Relaxed structures: Si0.96875Sn0.03125/Si0.53125Ge0.46875 on Si0.75Ge0.25(001)

Each layer is strained to the substrate's lattice, and an alloy is one quasirandom cell.

A superlattice of the two layers (Ge21Si74Sn), relaxed in r2SCAN:
96
Lattice="7.7584 0 0 0 7.7584 0 0 0 33.0141" pbc="T T T"
Si 3.888 0.022 0.684
Si 0.004 3.901 0.692
Si 3.877 3.857 0.706
Si 7.751 7.737 0.671
Si 1.937 0 1.995
Si 5.822 0 2.045
Si 1.937 3.879 2.052
Si 5.823 3.879 2.05
Si 1.933 1.907 3.366
Si 5.826 1.938 3.407
Si 5.817 5.82 3.407
Si 1.943 5.851 3.365
Si 0.022 1.916 4.743
Si 3.857 1.916 4.732
Si 0.022 5.843 4.735
Si 3.857 5.843 4.74
Si 0.117 3.881 6.028
Si 3.762 3.878 6.027
Si 3.876 0.002 6.137
Si 0.003 7.757 6.138
Si 1.939 0 7.497
Si 5.819 0 7.504
Si 1.939 3.879 7.488
Sn 5.819 3.879 7.496
Si 1.938 1.937 8.857
Si 1.938 5.822 8.857
Si 5.82 1.822 8.964
Si 5.819 5.936 8.963
Si 0.022 1.917 10.258
Si 3.857 1.917 10.252
Si 0.022 5.841 10.258
Si 3.857 5.842 10.252
Si 0.029 0.001 11.634
Si 3.879 3.88 11.578
Si 7.757 3.878 11.589
Si 3.848 7.758 11.625
Si 5.813 0 12.949
Si 1.945 3.879 12.939
Si 5.812 3.879 12.943
Si 1.944 0 12.996
Si 5.807 1.94 14.304
Si 1.948 1.951 14.311
Si 1.944 5.806 14.312
Si 5.812 5.817 14.304
Si 0 1.945 15.631
Si 0 5.813 15.641
Si 3.876 1.942 15.681
Si 3.876 5.815 15.672
Ge 0.022 0.005 17.024
Ge 0.017 3.873 17.034
Si 3.86 3.884 17.025
Si 3.857 7.753 17.028
Si 1.97 3.879 18.418
Ge 5.784 3.879 18.441
Si 1.964 7.757 18.424
Ge 5.792 7.757 18.442
Si 1.975 1.942 19.768
Si 5.784 1.942 19.832
Si 1.93 5.814 19.768
Si 5.83 5.815 19.832
Si 3.861 1.94 21.184
Ge 0.017 1.965 21.158
Si 0.018 5.793 21.15
Ge 3.863 5.819 21.193
Si 3.848 0.03 22.56
Si 3.85 3.85 22.559
Si 0.031 3.909 22.557
Ge 0.032 7.726 22.559
Si 1.969 0.001 23.95
Si 1.945 3.88 23.927
Ge 5.815 3.88 23.928
Ge 5.787 0.001 23.952
Ge 1.922 1.944 25.334
Ge 1.984 5.815 25.333
Ge 5.837 1.945 25.397
Ge 5.774 5.814 25.397
Si 0.021 1.94 26.763
Ge 3.859 1.945 26.817
Ge 0.019 5.82 26.762
Si 3.858 5.814 26.815
Ge 0.036 0.031 28.182
Ge 0.037 3.849 28.179
Si 3.845 3.908 28.189
Si 3.847 7.73 28.183
Si 1.967 -0.001 29.592
Ge 5.792 -0.001 29.578
Si 1.965 3.88 29.593
Ge 5.794 3.88 29.572
Si 1.98 1.94 30.94
Si 1.92 5.818 30.941
Si 5.782 1.944 30.965
Si 5.842 5.814 30.966
Ge 0.002 1.944 32.31
Si 3.879 1.944 32.341
Si 0.004 5.815 32.323
Ge 3.88 5.814 32.331
